Relaxed surfaces of Hf5N8Sc2Rb (P-3m1)

Miller indices refer to the conventional cell with roughly a = 3.2 Å, c = 22.7 Å. A slab's termination, or an adsorbate's site, needn't be the most stable one. Unless it was free, the lattice is the bulk crystal's, which may come from another functional.

A (0001) slab (10 Hf, 16 N, 2 Rb and 4 Sc atoms), relaxed in r2SCAN:
32
Lattice="3.2141 0 0 0 5.567 0 0 0 38.596" pbc="T T F"
Rb 0 5.499 8.096
N 1.607 0.905 10.255
N 0 3.735 10.3
Hf 0 1.867 11.17
Hf 1.607 4.631 11.244
N 0 0.005 12.7
N 1.607 2.778 12.68
Sc 1.607 0.93 13.904
Sc 0 3.706 13.916
N 0 1.856 15.299
N 1.607 4.637 15.297
Hf 1.607 2.782 16.515
Hf 0 5.565 16.513
N 1.607 0.926 17.94
N 0 3.711 17.94
Hf 0 0 19.297
Hf 1.607 2.783 19.299
N 0 1.857 20.656
N 1.607 4.64 20.656
Hf 0 0.002 22.081
Hf 1.607 2.786 22.083
N 1.607 0.927 23.297
N 0 3.714 23.299
Sc 0 1.854 24.692
Sc 1.607 4.644 24.68
N 0 0.006 25.916
N 1.607 2.779 25.896
Hf 1.607 0.916 27.426
Hf 0 3.72 27.352
N 0 1.878 28.341
N 1.607 4.616 28.296
Rb 1.607 2.852 30.5

A (10-13) slab (20 Hf, 32 N, 4 Rb and 8 Sc atoms), relaxed in r2SCAN with the first 28 atoms held:
64
Lattice="3.2141 0 0 1.6071 24.1835 0 0 0 27.8039" pbc="T T F"
N 3.214 10.24 11.904
N 1.607 18.423 11.949
Rb 1.607 7.767 11.983
N 3.214 21.294 12.017
N 3.214 5.293 12.062
Hf 3.214 16.756 12.325
Hf 1.607 4.05 12.593
N 1.607 15.29 12.774
N 3.214 2.386 12.969
Sc 3.214 13.692 13.175
Hf 3.214 19.378 13.289
Sc 1.607 0.88 13.404
N 1.607 12.186 13.609
N 1.607 23.465 13.805
Hf 3.214 10.522 13.985
Hf 3.214 21.999 14.254
N 1.607 9.279 14.517
Rb 3.214 6.805 14.595
N 3.214 17.461 14.561
N 1.607 20.333 14.629
N 1.607 4.332 14.674
Hf 1.607 15.795 14.937
Hf 3.214 3.089 15.205
N 3.214 14.329 15.386
N 1.607 1.425 15.582
Sc 1.607 12.731 15.787
Hf 1.607 18.417 15.902
Sc 1.607 24.102 16.016
Sc 3.214 15.495 8.091
N 1.607 14.124 8.41
Rb 3.214 8.582 8.721
Hf 3.214 12.539 8.964
N 1.607 11.272 9.222
N 1.607 6.198 9.472
Hf 1.607 17.768 9.614
N 3.214 19.267 9.629
Hf 3.214 5.079 9.998
N 3.214 16.229 10.163
N 1.607 3.242 10.447
Sc 1.607 14.718 10.608
Hf 1.607 20.278 10.634
Sc 3.214 1.927 10.839
N 3.214 13.129 10.957
N 1.607 0.196 11.274
Hf 1.607 11.409 11.405
Hf 1.607 23.038 11.663
N 3.214 11.283 16.023
N 3.214 22.562 16.431
Hf 1.607 9.562 16.569
Hf 1.607 21.086 16.775
N 3.214 8.409 17.108
N 1.607 16.6 17.105
N 3.214 19.425 17.182
N 3.214 3.255 17.341
Hf 3.214 14.7 17.558
Hf 1.607 1.993 17.66
N 1.607 13.575 17.765
Rb 1.607 6.185 17.95
N 3.214 0.447 18.182
Hf 3.214 17.534 18.533
Sc 3.214 23.142 18.522
N 1.607 21.578 18.972
Hf 3.214 20.112 19.281
N 1.607 18.583 19.517

A (10-12) slab (20 Hf, 32 N, 4 Rb and 8 Sc atoms), relaxed in r2SCAN with the first 28 atoms held:
64
Lattice="3.2141 0 0 0 23.3688 0 0 0 28.7075" pbc="T T F"
Hf 0 13.32 11.981
Hf 1.607 18.666 12.337
Sc 1.607 3.674 12.48
N 1.607 12.144 12.647
N 0 17.26 12.947
Rb 0 9.695 13.002
Hf 1.607 21.38 13.002
N 0 2.13 13.057
N 1.607 7.246 13.357
Sc 1.607 15.717 13.524
Hf 1.607 0.724 13.668
Hf 0 6.07 14.024
N 0 14.269 14.124
N 0 22.479 14.227
N 1.607 19.617 14.481
N 1.607 4.458 14.584
Hf 1.607 12.657 14.684
Hf 0 18.003 15.04
Sc 0 3.011 15.184
N 0 11.481 15.351
Rb 1.607 9.032 15.705
N 1.607 16.597 15.65
Hf 0 20.716 15.705
N 1.607 1.467 15.761
N 0 6.583 16.06
Sc 0 15.053 16.227
Hf 0 0.061 16.371
Hf 1.607 5.407 16.727
N 1.607 8.121 7.805
Hf 0 7.201 8.503
Rb 1.607 10.288 9.242
N 1.607 5.56 9.327
N 1.607 20.789 9.391
Hf 0 19.295 9.769
Sc 0 4.343 9.874
Hf 0 21.946 10.246
N 1.607 17.856 10.259
N 1.607 2.696 10.469
N 0 7.888 10.537
Sc 0 16.362 10.936
Hf 0 1.417 10.991
Hf 1.607 6.785 11.254
N 1.607 14.881 11.456
N 1.607 23.116 11.587
N 0 20.265 11.792
N 0 5.077 11.914
N 1.607 13.65 16.793
N 1.607 21.831 16.916
N 0 18.98 17.121
N 0 3.846 17.252
Hf 0 11.942 17.454
Hf 1.607 17.31 17.717
Sc 1.607 2.365 17.772
N 1.607 10.839 18.17
N 0 16.031 18.238
N 0 0.871 18.449
Hf 1.607 20.15 18.462
Sc 1.607 14.384 18.834
Hf 1.607 22.801 18.938
N 0 21.307 19.316
N 0 13.167 19.38
Rb 0 8.439 19.466
Hf 1.607 11.526 20.205
N 0 10.606 20.902

A (10-11) slab (20 Hf, 32 N, 4 Rb and 8 Sc atoms), relaxed in r2SCAN with the first 27 atoms held:
64
Lattice="3.2141 0 0 1.6071 22.8661 0 0 0 28.7773" pbc="T T F"
Hf 1.607 1.756 12.139
N 1.607 17.752 12.231
N 3.214 12.637 12.539
N 1.607 5.573 12.607
N 3.214 0.22 12.886
Sc 3.214 16.288 12.987
Rb 1.607 10.247 13.181
Sc 3.214 4.206 13.375
N 3.214 20.275 13.476
N 3.214 7.857 13.822
N 1.607 14.922 13.754
N 1.607 2.742 14.13
Hf 1.607 18.738 14.222
Hf 3.214 13.387 14.5
Hf 1.607 6.768 14.624
Hf 1.607 21.511 14.562
Hf 3.214 1.417 14.902
N 3.214 17.414 14.994
N 1.607 12.298 15.302
N 3.214 5.234 15.37
N 3.214 22.747 15.648
Sc 1.607 15.949 15.749
Rb 3.214 9.908 15.943
Sc 1.607 3.867 16.137
N 1.607 19.936 16.238
N 3.214 14.583 16.517
N 1.607 7.518 16.585
N 3.214 8.349 8.277
N 3.214 20.847 8.314
N 1.607 3.27 8.893
Hf 1.607 19.407 8.887
Hf 1.607 7.45 9.016
Hf 1.607 22.089 9.033
Hf 3.214 2.213 9.365
N 3.214 18.048 9.533
Rb 3.214 10.516 9.678
N 3.214 5.935 9.995
N 1.607 0.476 10.207
Sc 1.607 16.651 10.342
Sc 1.607 4.672 10.474
N 1.607 20.581 10.772
N 1.607 8.287 10.991
N 3.214 15.219 11.026
N 3.214 2.984 11.424
Hf 3.214 19.065 11.549
Hf 3.214 7.189 11.773
Hf 3.214 21.857 11.798
Hf 1.607 13.888 11.894
N 3.214 2.455 16.885
Hf 3.214 18.346 16.96
Hf 3.214 6.306 17.204
Hf 1.607 12.994 17.336
Hf 3.214 21.291 17.342
N 1.607 17.137 17.64
Hf 1.607 1.118 17.787
N 1.607 4.964 18.104
N 1.607 22.491 18.093
N 3.214 11.957 18.17
Sc 3.214 15.567 18.434
Sc 3.214 3.646 18.752
N 1.607 14.413 19.122
Rb 1.607 9.767 19.572
Hf 3.214 12.862 20.114
N 1.607 11.992 20.88

A (11-22) slab (35 Hf, 56 N, 7 Rb and 14 Sc atoms), relaxed in r2SCAN with the first 40 atoms held:
112
Lattice="5.567 0 0 0 22.9225 0 0 0 26.9407" pbc="T T F"
N 1.856 18.047 11.5
Hf 0.928 7.315 11.604
N 4.639 8.289 11.742
Hf 0 19.255 11.671
N 3.711 20.675 11.873
Rb 2.783 10.56 12.063
Hf 0 22.021 12.063
N 1.856 0.444 12.254
N 0.928 12.831 12.385
Hf 0 1.865 12.455
Hf 4.639 13.805 12.523
N 3.711 3.073 12.626
N 2.783 15.223 12.724
Sc 1.856 4.421 12.817
Sc 0.928 16.473 12.901
N 0 5.672 12.994
N 4.639 17.821 13.092
Hf 3.711 7.09 13.195
N 1.856 8.063 13.333
Hf 2.783 19.03 13.263
N 0.928 20.45 13.464
Rb 0 10.335 13.654
Hf 2.783 21.796 13.654
N 4.639 0.219 13.845
Hf 2.783 1.639 14.046
N 3.711 12.606 13.976
Hf 1.856 13.579 14.114
N 0.928 2.848 14.217
N 0 14.997 14.315
Sc 4.639 4.196 14.408
Sc 3.711 16.248 14.492
N 2.783 5.446 14.585
N 1.856 17.596 14.683
Hf 0.928 6.864 14.786
N 4.639 7.838 14.924
Hf 0 18.805 14.854
N 3.711 20.225 15.055
Rb 2.783 10.109 15.246
Hf 0 21.57 15.246
N 1.856 22.916 15.436
Rb 2.679 11.405 7.962
Sc 4.407 5.064 8.206
N 5.21 16.008 8.155
Sc 3.51 16.968 8.264
N 2.757 6.222 8.391
N 4.84 8.618 8.426
Hf 0.996 7.592 8.525
N 1.794 18.538 8.466
Hf 0.071 19.673 8.653
N 3.916 21.079 8.951
Hf 5.557 22.478 9.021
N 0.848 13.234 9.218
N 1.643 0.897 9.339
Hf 0.026 2.363 9.366
Hf 4.778 14.366 9.4
N 3.755 3.586 9.521
Sc 0.858 16.848 9.584
Sc 1.888 4.871 9.709
N 0.011 6.153 9.732
N 2.749 15.736 9.654
Hf 3.796 7.638 9.857
N 4.609 18.298 9.868
Hf 2.822 19.482 9.977
N 1.855 8.5 10.056
Rb 5.527 10.816 10.161
N 0.934 20.895 10.254
Hf 2.775 22.268 10.351
N 4.598 0.692 10.637
N 3.733 13.066 10.741
Hf 2.772 2.101 10.784
Hf 1.879 13.967 10.784
N 0.916 3.293 11.045
N 5.536 15.429 11.114
Sc 4.602 4.658 11.297
N 2.753 5.866 11.44
Sc 3.658 16.675 11.358
Hf 5.542 1.423 15.55
N 0.93 12.374 15.62
Hf 4.629 13.33 15.701
N 3.691 2.635 15.815
Sc 1.85 3.987 15.998
N 2.77 14.776 15.964
Sc 0.907 15.986 16.115
N 0.032 5.256 16.249
N 4.642 17.326 16.325
Hf 2.859 18.581 16.514
Hf 3.788 6.687 16.554
N 1.853 7.626 16.583
N 0.978 19.979 16.676
Hf 2.809 21.349 16.96
N 4.619 22.712 17.061
Rb 5.547 9.818 17.204
N 0.876 2.328 17.322
N 3.734 12.198 17.339
Hf 1.802 13.075 17.336
Hf 2.749 1.228 17.374
N 5.496 14.482 17.464
Sc 4.394 3.766 17.609
N 2.738 5.019 17.58
Sc 3.57 15.841 17.588
N 1.849 17.174 17.711
Hf 1.006 6.321 17.81
Hf 0.128 18.333 17.887
N 3.946 19.812 17.954
N 4.836 7.278 18.203
Hf 0.039 21.103 18.293
N 1.666 22.528 18.384
Hf 0.006 1.04 18.598
N 3.89 2.123 18.792
N 0.849 12.083 18.845
Hf 4.769 13.131 18.787
Rb 2.725 9.787 19.432

A (11-21) slab (35 Hf, 56 N, 7 Rb and 14 Sc atoms), relaxed in r2SCAN with the first 40 atoms held:
112
Lattice="5.567 0 0 2.7835 22.7528 0 0 0 27.0251" pbc="T T F"
N 4.639 1.015 11.536
Hf 2.783 2.446 11.637
N 0.928 3.663 11.723
Sc 4.639 5.022 11.819
N 2.783 6.281 11.908
Hf 6.495 7.71 12.01
N 4.639 8.691 12.079
Rb 2.783 10.979 12.241
N 6.495 13.267 12.403
Hf 4.639 14.248 12.473
N 2.783 15.677 12.574
Sc 6.495 16.937 12.663
N 4.639 18.295 12.759
Hf 2.783 19.512 12.845
N 6.495 20.943 12.947
Hf 2.783 22.299 13.043
N 1.856 0.902 13.139
Hf 5.567 2.332 13.24
N 3.711 3.55 13.326
Sc 1.856 4.908 13.422
N 5.567 6.168 13.512
Hf 3.711 7.597 13.613
N 1.856 8.577 13.682
Rb 5.567 10.866 13.844
N 3.711 13.154 14.006
Hf 1.856 14.135 14.076
N 5.567 15.563 14.177
Sc 3.711 16.823 14.266
N 7.423 18.181 14.362
Hf 5.567 19.399 14.448
N 3.711 20.829 14.55
Hf 5.567 22.185 14.646
N 4.639 0.788 14.742
Hf 2.783 2.219 14.843
N 0.928 3.436 14.929
Sc 4.639 4.795 15.025
N 2.783 6.054 15.115
Hf 0.928 7.483 15.216
N 4.639 8.464 15.285
Rb 2.783 10.752 15.447
Rb 2.708 11.421 8.067
N 7.248 18.711 8.151
Hf 5.566 19.813 8.275
N 3.895 21.247 8.409
Hf 5.52 22.682 8.354
N 4.4 1.221 8.633
Hf 2.617 2.712 8.57
N 0.896 3.868 8.633
Sc 4.581 5.286 8.721
N 4.893 8.84 8.744
N 2.838 6.48 8.849
Hf 1.055 7.821 8.918
N 6.313 13.61 9.089
Hf 4.573 14.6 9.425
Sc 6.744 17.155 9.44
Hf 2.819 19.695 9.505
N 2.838 15.901 9.554
N 4.694 18.608 9.638
N 6.526 21.145 9.722
Hf 8.316 22.528 9.73
N 1.797 1.156 9.909
Hf 5.478 2.585 9.937
N 3.703 3.822 10.084
Sc 1.88 5.157 10.201
N 5.615 6.447 10.222
Hf 3.823 7.923 10.227
Rb 5.563 11.122 10.293
N 1.884 8.823 10.393
N 3.714 13.372 10.724
Hf 1.786 14.317 10.704
N 5.538 15.753 10.909
Sc 3.717 17.046 11.064
N 7.445 18.391 11.153
Hf 5.595 19.628 11.339
N 3.729 21.06 11.416
Hf 5.561 22.414 11.44
N 6.482 13.081 15.664
Hf 4.62 13.996 15.656
N 2.816 15.473 15.741
Sc 6.532 16.697 15.8
N 4.653 18.073 15.954
Hf 2.798 19.28 16.125
N 6.531 20.696 16.176
N 1.815 0.676 16.366
Hf 2.781 22.065 16.374
Hf 5.477 2.124 16.541
N 3.711 3.373 16.588
Sc 1.887 4.694 16.65
N 5.62 5.987 16.812
Hf 3.825 7.446 17.012
N 1.888 8.365 16.976
N 3.705 12.939 17.323
Rb 5.571 10.631 17.404
Sc 3.684 16.595 17.395
Hf 1.771 13.839 17.466
N 5.56 15.323 17.488
N 7.382 17.89 17.492
N 3.914 20.589 17.482
Hf 5.549 19.13 17.555
N 4.401 0.592 17.655
Hf 5.563 21.947 17.743
Hf 2.627 2.005 17.872
N 0.911 3.192 18.013
Sc 4.593 4.625 18.115
N 2.844 5.825 18.176
Hf 1.057 7.161 18.292
N 4.896 8.155 18.608
Hf 4.579 13.979 18.77
N 2.816 15.341 18.816
Sc 6.735 16.53 18.916
N 6.294 12.924 18.956
Rb 2.777 10.531 19.622
